Relaxed structures from a DFT study of an O vacancy near the interface of SiO2 on Si0.75Ge0.25(001) strained to Si

They can include metastable forms and reference structures, such as a clean host or a free molecule. Learned potentials proposed many of the starting structures, and made any amorphous part.

A periodic cell (Ge40H12O137Si226, charge +2), relaxed in HSE06:
415
Lattice="10.8886 10.8886 0 -10.8886 10.8886 0 0.5327 0.1803 30.2467" pbc="T T T"
O -0.219 4.96 0.148
O -8.065 8.201 0.152
O -2.33 2.946 0.275
O -2.552 13.586 0.261
Si -6.951 9.327 0.623
Si -6.476 14.944 0.608
Si 4.414 15.034 0.612
Si 1.673 17.988 0.585
Si 1.289 1.287 0.704
Si 0.993 6.366 0.72
Si -1.78 9.091 0.717
Si 1.271 12.17 0.658
Si -3.628 12.435 0.748
Si 7.443 12.652 0.653
Si -3.366 18.261 0.748
Si -1.695 20.01 0.73
Si -3.463 7.364 0.777
Si -1.43 14.654 0.825
Si 4.477 9.781 0.95
Si -1.343 3.974 1.11
Si 2.831 16.316 1.844
Si 2.802 5.308 1.858
Si -0.009 8.109 1.957
Si 5.687 8.127 2.011
Si -5.32 8.209 1.952
Si -8.065 10.927 1.97
Si 8.324 10.914 2.003
Si 2.788 10.973 2.004
Si -5.201 13.627 2.046
Si 5.746 13.687 1.981
Si -2.545 16.396 1.97
Si 0.117 19.09 1.963
Si -2.642 5.596 2.13
Si -2.591 10.834 2.089
Si 0.126 2.608 2.243
Si 0.073 13.49 2.164
Si 4.153 6.77 3.237
Si -6.692 6.784 3.265
Si 1.49 9.443 3.283
Si -9.413 9.554 3.341
Si -6.675 12.284 3.326
Si 4.279 12.329 3.31
Si 1.523 14.959 3.298
Si 1.544 4.037 3.422
Si -4.034 9.548 3.409
Si 6.924 9.618 3.401
Si -3.885 15.021 3.373
Si -1.167 17.691 3.362
Si -3.933 4.14 3.454
Si -1.244 6.84 3.506
Si -1.26 12.156 3.491
Si 9.611 12.178 3.514
Si 2.873 8.148 4.672
Si -8.02 8.176 4.662
Si 2.89 13.658 4.701
Ge -5.357 16.323 4.707
Ge 0.157 16.292 4.747
Si -2.554 19.082 4.699
Si -2.579 2.754 4.794
Ge 0.145 5.41 4.797
Si -2.631 8.225 4.79
Ge 0.137 10.774 4.777
Ge -5.377 10.91 4.787
Ge 5.528 10.921 4.783
Si -7.974 13.613 4.775
Si -2.568 13.631 4.763
Ge 5.503 16.351 4.771
Ge 0.126 21.712 4.831
Si -6.73 9.5 6.139
Si 4.169 9.502 6.123
Ge 1.531 12.248 6.105
Ge -3.95 17.736 6.109
Ge 1.538 17.715 6.129
Si -1.227 4.052 6.196
Ge -3.967 6.832 6.183
Ge 1.539 6.823 6.162
Si -1.263 9.496 6.207
Ge -9.375 12.265 6.174
Ge -3.951 12.295 6.17
Ge 6.937 12.298 6.195
Si -1.218 14.941 6.154
Si -6.671 14.972 6.17
Si 4.183 14.968 6.172
Si -1.264 20.373 6.192
Si -2.585 5.423 7.535
Si -5.361 8.199 7.548
Si 0.116 8.158 7.544
Si 5.548 8.192 7.515
Si -8.038 10.858 7.542
Si 2.853 10.864 7.519
Si 0.132 13.596 7.525
Si -2.581 16.314 7.491
Si 0.119 19.037 7.53
Si 0.125 2.721 7.572
Si 2.886 5.437 7.557
Si -2.585 10.898 7.554
Si 8.3 10.876 7.554
Si -5.32 13.648 7.554
Si 5.545 13.649 7.556
Si 2.862 16.331 7.553
Si 1.52 4.063 8.898
Si -1.238 6.79 8.884
Si 4.212 6.836 8.909
Si -3.965 9.535 8.891
Si 1.489 9.512 8.884
Si 6.919 9.526 8.89
Si -6.7 12.272 8.862
Si -1.244 12.269 8.912
Si 4.182 12.266 8.863
Si 9.635 12.256 8.923
Si 1.509 14.939 8.88
Si -3.922 14.976 8.891
Si 6.951 14.965 8.906
Si -1.245 17.676 8.863
Si 4.194 17.718 8.919
Si 1.482 20.39 8.889
Si -2.595 8.159 10.222
Si -2.595 19.039 10.215
Ge 0.122 5.406 10.271
Si 2.852 8.198 10.278
Ge -5.358 10.916 10.264
Ge 0.113 10.862 10.285
Ge 5.527 10.909 10.263
Si -8.002 13.619 10.271
Si -2.582 13.64 10.293
Si 2.878 13.619 10.266
Si 8.295 13.627 10.301
Ge -5.304 16.328 10.282
Ge 0.11 16.286 10.255
Ge 5.575 16.328 10.289
Si 2.84 19.08 10.289
Ge 0.111 21.743 10.291
Si -1.288 9.474 11.633
Si 9.597 9.466 11.633
Si -1.233 4.063 11.696
Ge -3.914 6.829 11.698
Ge 1.516 6.791 11.68
Si -6.725 9.569 11.671
Si 4.164 9.569 11.675
Ge -9.354 12.252 11.676
Ge -3.996 12.308 11.702
Ge 1.533 12.253 11.677
Ge 6.886 12.298 11.71
Si -6.664 14.956 11.679
Si -1.233 14.956 11.699
Si 4.218 14.951 11.68
Ge -3.912 17.716 11.698
Ge 1.503 17.668 11.678
Si 0.147 2.715 13.036
Si 0.046 8.111 13.006
Si -5.343 8.237 12.99
Si 5.548 8.235 12.991
Si -2.661 10.819 12.977
Si 8.226 10.809 12.981
Si 0.145 13.605 13.037
Si 0.039 18.992 13.008
Si -2.554 5.426 13.09
Si 2.919 5.422 13.064
Si -8.029 10.897 13.13
Si 2.859 10.899 13.131
Si -2.555 16.314 13.094
Si 2.912 16.306 13.063
Si -5.358 13.675 13.16
Si 5.525 13.671 13.161
Si -1.282 12.177 14.238
Si 9.609 12.17 14.234
Si 1.422 9.435 14.313
Si 1.422 20.317 14.309
Si 1.554 4.047 14.394
Si 4.262 6.884 14.364
Si -4.013 9.526 14.413
Si 6.875 9.52 14.419
Si 1.553 14.931 14.396
Si 4.258 17.772 14.359
Si -1.248 6.802 14.485
Si -3.916 15.021 14.496
Si 6.973 15.019 14.49
Si -1.254 17.69 14.492
Si -6.713 12.306 14.551
Si 4.173 12.306 14.556
Si 0.007 10.76 15.58
Si 10.896 10.751 15.578
Si 2.804 8.155 15.697
Si -2.517 13.534 15.684
Si 8.375 13.53 15.676
Si 2.804 19.042 15.698
Ge 0.204 5.409 15.793
Ge -5.12 5.747 15.83
Ge 5.77 5.747 15.839
Si -2.628 8.218 15.791
Si 8.253 8.211 15.805
Ge 0.202 16.295 15.788
Si 3.015 2.969 15.937
Ge -5.313 10.912 15.893
Ge 5.576 10.912 15.892
Si 3.012 13.856 15.943
O 1.064 0.891 16.289
O 1.061 11.789 16.293
Si -0.817 3.617 16.952
Si -0.821 14.514 16.956
Si 4.2 4.603 17.072
Si 1.807 6.573 17.111
Si -6.929 9.607 17.091
Si 3.954 9.613 17.086
Si -1.481 9.76 17.076
Si 9.408 9.753 17.079
Si -3.597 12.054 17.137
Si 7.297 12.052 17.13
Si 4.202 15.493 17.07
Si 1.804 17.456 17.106
Si 0.804 2.01 17.432
O 2.31 2.625 17.431
Si 0.799 12.908 17.436
O 2.306 13.519 17.439
Ge -3.953 7.182 17.494
Ge 6.927 7.178 17.515
O 3.018 5.603 17.633
O -2.525 10.91 17.625
O 8.367 10.909 17.624
O 3.02 16.493 17.631
H -7.864 10.537 17.779
H 3.019 10.545 17.771
H -1.265 3.999 18.302
O -5.873 14.871 18.333
H -1.268 14.902 18.305
O 5.021 14.876 18.331
O 1.095 7.221 18.42
O -0.901 8.966 18.386
O -4.09 12.914 18.431
O 6.804 12.917 18.419
O 1.079 18.091 18.413
O -0.905 19.848 18.392
Si -5.547 8.57 18.618
Si 5.319 8.566 18.618
O 0.313 1.23 18.758
O 0.295 12.129 18.759
O -3.344 4.483 19.144
Si -4.578 14.301 19.102
Si 6.318 14.304 19.091
O -1.297 6.431 19.188
Si -0.26 7.688 19.154
O -3.351 15.367 19.156
O -1.314 17.32 19.216
Si -0.266 18.566 19.158
Si -2.874 6.031 19.373
O -4.962 9.871 19.448
Si -2.889 16.914 19.403
O 5.912 9.859 19.455
O -6.103 7.542 19.777
O 4.734 7.546 19.77
Si 0.025 1.256 20.341
Si 0.027 12.164 20.347
O 0.147 8.18 20.639
O -5.065 14.011 20.598
O 5.838 14.001 20.587
O 0.166 19.054 20.636
O -1.557 12.112 20.727
O 9.323 12.079 20.695
O 0.651 2.627 20.889
Si -5.253 10.434 20.943
O 0.672 13.533 20.875
O -3.136 6.334 20.959
Si 5.625 10.419 20.951
O -10.192 10.804 20.967
O 0.696 10.816 20.96
O -6.255 11.694 21.001
O 4.638 11.69 21.014
O -3.158 17.198 20.994
O -7.651 13.875 21.238
O 3.257 13.88 21.241
Si -6.297 7.695 21.382
Si 4.55 7.687 21.376
Si -6.194 13.245 21.453
Si 4.711 13.245 21.451
O 1.58 4.985 21.639
Si 0.038 9.479 21.593
O -3.853 10.929 21.551
O 7.032 10.896 21.556
O 1.6 15.883 21.637
Si 0.043 20.348 21.592
O 3.03 7.28 21.741
O 3.071 18.171 21.731
Si 1.763 3.365 21.782
O -5.947 9.229 21.78
O 4.92 9.214 21.783
O 9.35 9.724 21.835
Si 8.587 11.148 21.807
Si -2.302 11.18 21.832
Si 1.78 14.262 21.781
O -1.539 9.754 21.856
O -5.325 6.729 22.231
O 5.507 6.695 22.208
Si -3.841 6.129 22.404
Si -3.894 17.01 22.428
Si 2.302 6.097 22.56
Si 2.348 16.984 22.551
O -3.899 4.572 22.86
O -3.953 15.464 22.921
O 0.775 9.204 22.997
O -5.708 13.423 22.988
O 5.22 13.427 22.98
O 0.768 20.067 22.999
O 8.735 11.862 23.243
O 1.496 2.842 23.287
O -2.177 11.884 23.274
O 1.508 13.73 23.279
O 3.485 16.149 23.345
O 3.415 5.277 23.403
O 1.289 6.724 23.642
O -3.096 6.946 23.593
O -3.202 17.867 23.621
O 1.371 17.612 23.665
Si -4.739 14.389 23.849
Si 6.208 14.402 23.809
H 1.906 3.294 24.024
H 1.967 14.132 24.02
Si 0.676 8.115 24.174
Si 0.661 18.968 24.169
O -0.865 18.616 24.471
O -0.844 7.839 24.57
Si -2.822 12.114 24.723
Si 8.089 12.111 24.684
O -3.733 13.448 24.694
O 7.223 13.472 24.656
Si 3.888 5.166 24.927
Si -2.27 7.24 24.944
O -5.637 15.206 24.927
O 5.343 15.244 24.889
Si 3.928 16.006 24.876
Si -2.305 18.127 24.937
O 7.177 10.83 25.124
O -3.693 10.802 25.152
O 1.446 8.646 25.478
O 2.753 15.094 25.537
O 1.325 19.542 25.509
O 4.104 6.626 25.572
O 4.059 17.453 25.565
O 2.672 4.377 25.677
O 9.317 12.309 25.72
O -1.593 12.354 25.747
O -2.074 5.841 25.768
O -2.181 16.738 25.777
O -2.964 8.345 25.909
O 7.987 8.414 25.899
O -5.464 8.85 25.924
O 5.479 8.878 26.035
H -8.056 10.614 26.048
Si -4.014 9.556 26.137
H 2.859 10.648 26.118
Si 6.925 9.606 26.152
O 0.771 2.644 26.326
O 0.749 13.583 26.385
Si -6.348 7.68 26.627
Si -8.74 9.458 26.634
Si 4.572 7.698 26.685
Si 2.174 9.469 26.655
Si -0.722 2.207 26.823
Si 2.026 14.462 26.827
Si 2.012 3.517 26.86
Si -0.745 13.138 26.86
O -1.506 3.587 27.193
Si -1.939 5.146 27.21
O -1.53 14.517 27.223
Si -1.922 16.093 27.234
O -7.646 8.414 27.256
O 3.277 8.447 27.318
O -7.738 13.482 27.517
O -3.971 10.164 27.648
O 7.011 10.29 27.642
O 3.104 13.51 27.572
O 5.225 15.104 27.634
O -5.589 15.053 27.659
O 5.394 6.85 27.809
O -5.476 6.884 27.752
O 1.088 9.959 27.758
O 1.621 15.674 27.804
O 1.139 20.879 27.789
O -0.711 16.929 27.945
O 1.473 4.52 28.021
O -3.319 5.324 28.008
O -5.486 12.34 27.952
O 5.405 12.414 27.96
O -0.52 1.189 28.071
O -0.765 5.938 28.056
O -0.545 12.077 28.085
O -3.284 16.263 28.088
Si -6.298 13.703 28.215
Si 4.548 13.76 28.235
Si -4.865 16.342 28.344
Si 5.996 16.371 28.302
Si -4.722 11.121 28.707
Si 6.405 11.364 28.669
Si 0.61 5.608 28.781
Si 0.126 10.766 28.771
Si 11.042 10.78 28.782
Si 0.585 16.424 28.779
O 1.543 6.83 29.325
O -0.967 9.734 29.397
O 9.944 9.746 29.392
O 7.527 12.216 29.449
O -5.78 10.225 29.546
O 1.394 17.616 29.511
H -3.164 7.205 29.605
H 7.676 7.344 29.581
O -3.651 11.822 29.687
O 5.568 10.535 29.817
O -6.483 13.986 29.804
O 4.408 14.045 29.826
O 0.04 15.349 29.849
H 2.39 13.257 29.924
O -5.141 16.241 29.949
O 5.764 16.285 29.91
H 2.339 2.42 29.965
O 0.955 11.223 30.085
O -9.965 11.275 30.114

A periodic cell (Ge40H12O137Si226, charge +1, net moment 1 μB), relaxed in HSE06:
415
Lattice="10.8886 10.8886 0 -10.8886 10.8886 0 0.5327 0.1803 30.2467" pbc="T T T"
O -2.562 2.69 0.237
O -8.064 8.193 0.181
O -2.553 13.593 0.278
Si 1.813 7.225 0.567
Si 3.796 9.152 0.604
Si -6.942 9.314 0.645
Si -6.466 15.028 0.644
Si 4.417 15.018 0.636
Si 1.666 17.988 0.609
Si -9.599 12.147 0.708
Si 1.29 12.124 0.714
Si -1.451 3.772 0.83
Si -3.42 7.37 0.787
Si -1.718 9.098 0.754
Si -3.627 12.446 0.777
Si 7.244 12.438 0.766
Si -3.443 18.259 0.783
Si -1.744 19.995 0.755
Si -1.436 14.662 0.851
Si 2.848 5.47 1.848
Si 0.146 8.199 1.95
Si 5.544 8.182 1.936
Si 2.835 16.314 1.863
Si -2.573 5.503 1.986
Si -5.293 8.201 1.958
Si -8.062 10.917 1.985
Si 2.816 10.85 1.966
Si -2.567 16.404 1.988
Si 0.094 19.09 1.975
Si -2.576 10.842 2.106
Si 8.301 10.851 2.106
Si 5.68 13.647 2.051
Si -5.206 13.651 2.056
Si 0.059 2.607 2.163
Si 0.077 13.489 2.173
Si 1.515 4.084 3.285
Si -6.677 6.783 3.269
Si -1.164 6.797 3.348
Si 4.217 6.774 3.294
Si -9.415 9.545 3.347
Si -6.673 12.292 3.322
Si 4.208 12.262 3.293
Si 1.521 14.954 3.313
Si -3.899 4.137 3.402
Si -4.021 9.55 3.41
Si 1.468 9.536 3.371
Si 6.84 9.545 3.381
Si -3.889 15.027 3.402
Si -1.186 17.691 3.378
Si -1.259 12.172 3.516
Si 9.625 12.174 3.514
Ge 0.154 5.406 4.746
Si -8.015 8.17 4.665
Si -2.572 8.178 4.697
Si 2.874 8.164 4.679
Si 2.884 13.627 4.699
Si -8.013 13.655 4.699
Ge 5.537 16.335 4.748
Si -2.599 19.073 4.699
Si -2.576 2.752 4.781
Ge 0.126 10.822 4.848
Ge -5.373 10.913 4.782
Ge 5.51 10.906 4.775
Si -2.571 13.639 4.781
Ge -5.342 16.327 4.758
Ge 0.153 16.293 4.752
Ge 0.129 21.71 4.837
Ge -3.934 6.836 6.136
Ge 1.536 6.819 6.136
Si -6.726 9.505 6.132
Si 4.163 9.503 6.138
Ge -9.366 12.286 6.142
Si 4.193 14.957 6.142
Ge -3.938 17.726 6.148
Ge 1.538 17.713 6.129
Si -1.218 4.06 6.163
Si -1.276 9.472 6.184
Ge -3.954 12.293 6.174
Ge 1.525 12.28 6.151
Ge 6.929 12.288 6.168
Si -1.217 14.947 6.169
Si -6.697 14.962 6.152
Si -1.281 20.364 6.174
Si 0.126 2.727 7.549
Si -2.575 5.424 7.512
Si 2.875 5.437 7.544
Si -5.34 8.196 7.518
Si 0.115 8.15 7.527
Si 5.545 8.195 7.526
Si -8.038 10.872 7.524
Si -2.593 10.877 7.542
Si 2.853 10.868 7.531
Si 8.295 10.878 7.539
Si -5.34 13.643 7.545
Si 5.55 13.643 7.542
Si -2.574 16.313 7.516
Si 2.875 16.323 7.536
Si 0.112 19.04 7.52
Si 0.128 13.614 7.553
Si 1.516 4.062 8.888
Si -1.24 6.791 8.873
Si 4.204 6.832 8.902
Si -3.97 9.53 8.888
Si 1.482 9.508 8.876
Si 6.921 9.53 8.889
Si -6.704 12.27 8.863
Si -1.252 12.259 8.904
Si 4.185 12.271 8.863
Si 9.636 12.26 8.902
Si -3.933 14.967 8.886
Si 1.517 14.953 8.887
Si 6.957 14.967 8.884
Si -1.237 17.681 8.872
Si 4.206 17.719 8.893
Si 1.481 20.398 8.869
Si -2.595 8.158 10.214
Si -2.593 19.046 10.214
Ge 0.119 5.407 10.26
Si 2.847 8.196 10.27
Ge -5.361 10.912 10.26
Ge 0.11 10.859 10.277
Ge 5.531 10.913 10.26
Si -8.007 13.622 10.265
Si -2.591 13.629 10.284
Si 2.883 13.624 10.264
Si 8.298 13.63 10.284
Ge -5.31 16.327 10.274
Ge 0.121 16.297 10.261
Ge 5.579 16.328 10.271
Si 2.847 19.084 10.263
Ge 0.109 21.747 10.275
Si -1.29 9.474 11.629
Si 9.6 9.474 11.629
Si -1.235 4.065 11.687
Ge -3.916 6.828 11.688
Ge 1.511 6.791 11.674
Si -6.729 9.567 11.665
Si 4.161 9.569 11.667
Ge -9.358 12.253 11.668
Ge -4 12.304 11.702
Ge 1.531 12.254 11.668
Ge 6.89 12.305 11.703
Si -6.667 14.957 11.675
Si -1.235 14.954 11.686
Si 4.222 14.958 11.674
Ge -3.914 17.717 11.689
Ge 1.514 17.681 11.672
Si 0.146 2.718 13.028
Si 0.045 8.112 13
Si -5.343 8.237 12.98
Si 5.548 8.237 12.981
Si -2.66 10.817 12.975
Si 8.23 10.818 12.975
Si 0.146 13.607 13.027
Si 0.046 19.002 13.001
Si -2.556 5.427 13.081
Si 2.917 5.425 13.057
Si -8.032 10.9 13.122
Si 2.858 10.901 13.122
Si -2.555 16.315 13.081
Si 2.918 16.315 13.056
Si -5.362 13.675 13.155
Si 5.529 13.677 13.153
Si -1.281 12.179 14.233
Si 9.609 12.179 14.235
Si 1.421 9.436 14.309
Si 1.421 20.326 14.311
Si 1.555 4.048 14.389
Si 4.26 6.888 14.36
Si -4.015 9.524 14.41
Si 6.874 9.525 14.411
Si 1.555 14.938 14.387
Si 4.261 17.776 14.36
Si -1.251 6.804 14.48
Si -6.716 12.308 14.55
Si 4.174 12.31 14.548
Si -3.916 15.024 14.489
Si 6.972 15.025 14.489
Si -1.25 17.692 14.48
Si 0.005 10.759 15.575
Si 10.893 10.758 15.578
Si 2.808 8.163 15.695
Si -2.515 13.537 15.675
Si 8.373 13.539 15.675
Si 2.807 19.049 15.694
Ge 0.2 5.411 15.781
Ge -5.116 5.754 15.83
Ge 5.771 5.751 15.828
Si -2.639 8.21 15.791
Si 8.248 8.208 15.79
Ge 0.201 16.299 15.782
Si 3.006 2.967 15.938
Ge -5.315 10.912 15.886
Ge 5.575 10.916 15.886
Si 3.01 13.859 15.934
O 1.051 0.885 16.319
O 1.057 11.778 16.304
Si -0.821 3.628 16.952
Si -0.818 14.513 16.951
Si 4.199 4.605 17.068
Si 1.805 6.574 17.102
Si -6.931 9.613 17.091
Si 3.959 9.617 17.091
Si -1.487 9.754 17.071
Si 9.399 9.752 17.071
Si -3.596 12.056 17.129
Si 7.294 12.058 17.13
Si 4.202 15.495 17.067
Si 1.806 17.461 17.103
Si 0.792 2.02 17.447
O 2.301 2.632 17.434
Si 0.798 12.906 17.438
O 2.306 13.52 17.43
Ge -3.957 7.183 17.511
Ge 6.928 7.182 17.509
O 3.017 5.606 17.623
O -2.526 10.91 17.617
O 8.362 10.91 17.617
O 3.019 16.494 17.624
H -7.867 10.546 17.773
H 3.022 10.549 17.773
H -1.272 4.02 18.298
O -5.869 14.877 18.327
H -1.266 14.901 18.299
O 5.021 14.876 18.325
O 1.085 7.214 18.409
O -0.904 8.963 18.38
O -4.088 12.919 18.419
O 6.805 12.921 18.421
O 1.087 18.104 18.409
O -0.905 19.851 18.379
Si -5.556 8.577 18.624
Si 5.332 8.58 18.624
O 0.283 1.263 18.78
O 0.295 12.138 18.766
O -3.348 4.486 19.149
Si -4.574 14.306 19.095
Si 6.315 14.306 19.097
O -3.346 15.373 19.142
O -1.305 6.435 19.198
Si -0.262 7.687 19.153
O -1.304 17.32 19.189
Si -0.263 18.573 19.151
Si -2.879 6.031 19.396
Si -2.878 16.919 19.389
O -4.969 9.876 19.453
O 5.928 9.872 19.459
O -6.121 7.549 19.775
O 4.755 7.553 19.771
Si 0.022 1.278 20.371
Si 0.026 12.164 20.356
O 0.163 8.181 20.629
O -5.055 14.011 20.589
O 5.828 14.009 20.589
O 0.156 19.064 20.629
O -1.558 12.104 20.734
O 9.328 12.112 20.76
O 0.67 2.64 20.908
O 0.665 13.533 20.886
O -3.138 6.325 20.982
Si -5.252 10.434 20.954
Si 5.636 10.432 20.957
O -10.195 10.81 20.962
O 0.702 10.815 20.96
O -6.244 11.701 21.015
O 4.64 11.696 21.009
O -3.137 17.213 20.974
O -7.635 13.885 21.242
O 3.248 13.88 21.238
Si -6.312 7.695 21.384
Si 4.572 7.693 21.381
Si 4.703 13.25 21.457
Si -6.179 13.255 21.46
Si 0.05 9.473 21.593
O -3.847 10.913 21.557
O 7.036 10.92 21.568
O 1.592 15.887 21.631
Si 0.039 20.356 21.593
O 1.594 4.994 21.653
O 3.052 7.285 21.734
O 3.054 18.178 21.729
Si 1.783 3.375 21.806
O -5.955 9.227 21.781
O 4.935 9.223 21.783
O -1.53 9.738 21.842
O 9.348 9.734 21.838
Si -2.295 11.162 21.84
Si 1.775 14.268 21.789
Si 8.589 11.161 21.857
O -5.342 6.719 22.218
O 5.543 6.71 22.204
Si -3.858 6.127 22.426
Si -3.857 17.019 22.418
Si 2.333 6.103 22.567
Si 2.329 16.992 22.553
O -3.918 4.571 22.882
O -3.906 15.465 22.884
O 0.789 9.193 22.99
O -5.678 13.441 22.987
O 5.204 13.431 22.984
O 0.773 20.076 22.991
O 1.527 2.841 23.303
O 8.726 11.826 23.312
O -2.162 11.85 23.285
O 1.506 13.741 23.286
O 3.466 16.162 23.348
O 3.471 5.281 23.368
O -3.141 6.959 23.615
O -3.148 17.868 23.599
O 1.338 6.732 23.662
O 1.333 17.617 23.651
Si -4.691 14.404 23.835
Si 6.189 14.397 23.832
H 1.942 14.154 24.035
H 1.959 3.254 24.054
Si 0.676 8.11 24.177
Si 0.669 18.99 24.177
O -0.855 7.811 24.507
O -0.858 18.684 24.52
Si -2.807 12.106 24.733
O -3.691 13.458 24.673
O 7.191 13.456 24.672
Si 8.081 12.11 24.756
Si 3.915 5.132 24.901
O 5.312 15.241 24.9
O -5.562 15.251 24.904
Si 3.907 16.02 24.883
Si -2.292 18.135 24.946
Si -2.277 7.247 24.953
O -3.707 10.816 25.167
O 7.182 10.828 25.214
O 1.397 8.672 25.49
O 2.721 15.125 25.54
O 1.394 19.555 25.485
O 2.735 4.23 25.56
O 4.047 6.577 25.59
O 4.05 17.469 25.56
O -1.574 12.35 25.748
O -2.097 5.857 25.778
O 9.31 12.379 25.769
O -2.137 16.731 25.753
O -2.933 8.385 25.909
O 7.942 8.38 25.91
O -5.447 8.827 25.977
O 5.428 8.833 25.968
H -8.035 10.625 26.136
H 2.853 10.633 26.14
Si -4.009 9.568 26.164
Si 6.869 9.563 26.184
O 0.767 2.706 26.414
O 0.76 13.584 26.404
Si -6.347 7.656 26.663
Si 4.536 7.67 26.675
Si -8.734 9.452 26.67
Si 2.152 9.463 26.675
Si 2.031 14.475 26.846
Si -0.727 2.264 26.891
Si 2.038 3.59 26.867
Si -0.736 13.137 26.872
O -1.525 14.518 27.219
Si -1.906 16.098 27.223
O -1.493 3.652 27.256
Si -1.87 5.234 27.254
O -7.645 8.397 27.29
O 3.24 8.412 27.312
O -7.759 13.533 27.582
O 3.135 13.546 27.561
O -3.974 10.202 27.662
O 6.879 10.159 27.698
O 5.372 14.999 27.679
O -5.579 15.055 27.672
O -5.5 6.805 27.763
O 5.386 6.848 27.795
O 1.082 9.96 27.787
O 1.622 15.678 27.83
O 1.08 20.842 27.778
O 1.641 4.794 27.855
O -0.7 16.932 27.94
O -0.661 6.077 27.966
O -5.52 12.359 28.019
O -3.278 16.283 28.048
O -3.251 5.41 28.069
O -0.551 12.079 28.093
O 10.351 12.084 28.105
O 5.31 12.296 28.057
Si -6.318 13.738 28.271
Si 4.571 13.713 28.272
Si 6.053 16.329 28.335
Si -4.855 16.353 28.34
Si -4.733 11.136 28.74
Si 0.633 5.594 28.826
Si 0.115 10.771 28.795
Si 11.019 10.77 28.797
Si 6.076 11.058 28.778
Si 0.582 16.431 28.799
O -0.984 9.747 29.419
O 9.913 9.755 29.425
O 1.492 6.788 29.51
O 5.007 10.09 29.535
O 1.393 17.623 29.529
H -3.171 7.321 29.601
O -5.776 10.208 29.563
H -3.166 18.196 29.594
O -3.66 11.827 29.722
O 7.132 11.752 29.786
O 4.376 14.06 29.844
O 0.05 4.553 29.911
O -6.494 14.062 29.851
O 0.023 15.368 29.869
O -5.089 16.266 29.948
O 5.794 16.256 29.942
H 2.378 2.372 29.976
H 2.395 13.223 29.979
O -9.928 11.228 30.103
O 0.93 11.231 30.109
